Ag2P2Se7 (C2/m)

This crystal was built from Ag2P2O7 (C2/m; itself a constructed crystal) by replacing O by Se.

The geometry is from r2SCAN (VASP, 520 eV cutoff) under symmetry constraints. Single-point runs followed with the hybrid HSE06 (VASP). Values from PBEsol (VASP) follow a separate relaxation.

Computing times, on virtual CPUs of a shared Intel Xeon server
Method | k-points | One run
r2SCAN (VASP) | 5×5×6 | not given
r2SCAN (GPAW) | 5×5×6 | 6.2 min on 8 CPUs
PBEsol (VASP) | 5×5×6 | not given
HSE06 (VASP) | 6×6×6 | not given
One run is the wall time to compute the 11-atom cell from scratch, at fixed geometry with those k-points, plus any analysis of its bands, orbitals and charges, which differs between methods. HSE06 (VASP) takes its exact exchange from every second k-point along each axis.

An atom moved by 0.9 Å as the cell relaxed, so its bonds may not be those that it was built with. The cell's proportions changed by 25% as it relaxed. A machine-learned potential finds that this structure, once disturbed, distorts and gains at least 110 meV per atom. The formation energy's elemental references include orthorhombic P. HSE06 tends to make a metal's bands too wide and its moments too large, so a GGA is often nearer to measurement. The density of states is a broadened average over interpolated bands, and can be 20% or more from the value at the Fermi level itself.

The crystal is monoclinic (C2/m). Its primitive cell in extended XYZ format, in Å:
11
Lattice="4.8492 -5.2855 -0.1633 4.8492 5.2855 -0.1633 -2.2787 0 5.7536" pbc="T T T"
Se -1.139 0 2.877
Se 2.499 0 3.976
Se 4.921 0 1.451
Se 1.822 1.838 1.211
Se 5.598 -1.838 4.216
Se 5.598 1.838 4.216
Se 1.822 -1.838 1.211
P 1.117 0 2.197
P 6.303 0 3.23
Ag 4.849 -2.091 -0.163
Ag 4.849 2.091 -0.163

Property | Method and value
Formation energy (eV/atom) | r2SCAN gives 0.124, PBEsol gives 0.155
Volume per atom (Å³) | r2SCAN gives 26.45, PBEsol gives 24.99
Density of states within 0.4 eV of E_F (states/eV per atom) | r2SCAN gives 0.72, HSE06 gives 0.52, PBEsol gives 0.70

It has no band gap in r2SCAN, and the states at the Fermi level are mainly Se p. It has none in HSE06 either.

At 0 K, the machine-learned potential MACE-MPA-0 finds it unstable, with imaginary vibration at the zone centre (down to 108i cm⁻¹). In r2SCAN it is unstable against its elements.